Relaxed crystal structures

Ag2MgGeS4 (I-4), relaxed in HSE06:
{"group": "I-4", "cell": {"a": 5.77, "c": 10.847}, "sites": [["Ag", "2a", 0, 0, 0], ["Ag", "2c", 0, 0.5, 0.25], ["Mg", "2b", 0, 0, 0.5], ["Ge", "2d", 0, 0.5, 0.75], ["S", "8g", 0.2149, 0.2695, 0.6317]]}

Ag2MgGeS4 (Pc), relaxed in HSE06:
{"group": "Pn", "cell": {"a": 6.574, "b": 6.841, "c": 8.06, "beta": 90.11}, "sites": [["Ag", "2a", 0, 0.3493, 0], ["Ag", "2a", 0.0101, 0.8257, 0.2503], ["Mg", "2a", 0.0009, 0.8193, 0.7431], ["Ge", "2a", -0.001, 0.3207, 0.4974], ["S", "2a", 0.3369, 0.3095, 0.4907], ["S", "2a", 0.3904, 0.3716, 0.0028], ["S", "2a", 0.3961, 0.8347, 0.2253], ["S", "2a", 0.3753, 0.8202, 0.7702]]}

Cu2CdGeS4 (Pmn21), relaxed in HSE06:
{"group": "Pmn2_1", "cell": {"a": 7.74, "b": 6.589, "c": 6.323}, "sites": [["Cu", "4b", 0.2488, 0.1738, 0], ["Cd", "2a", 0, 0.3438, 0.4968], ["Ge", "2a", 0, 0.6779, 0.9954], ["S", "2a", 0, 0.3512, 0.8997], ["S", "2a", 0, 0.7015, 0.3486], ["S", "4b", 0.2298, 0.8418, 0.8669]]}

Ag2CdGeS4 (Pmn21), relaxed in HSE06:
{"group": "Pmn2_1", "cell": {"a": 7.833, "b": 7.137, "c": 6.662}, "sites": [["Ag", "4b", 0.2436, 0.1706, 0], ["Cd", "2a", 0, 0.3584, 0.4846], ["Ge", "2a", 0, 0.6717, -0.0129], ["S", "2a", 0, 0.3811, 0.869], ["S", "2a", 0, 0.6774, 0.3209], ["S", "4b", 0.2309, 0.8272, 0.8814]]}

BaCu2GeS4 (P3121), relaxed in HSE06:
{"group": "P3_121", "cell": {"a": 6.251, "c": 15.55}, "sites": [["Ba", "3a", 0.4356, 0, "1/3"], ["Cu", "6c", 0.072, 0.4181, 0.4226], ["Ge", "3b", 0.2868, 0, "5/6"], ["S", "6c", 0.0422, 0.5233, 0.0537], ["S", "6c", 0.0918, 0.7624, 0.497]]}
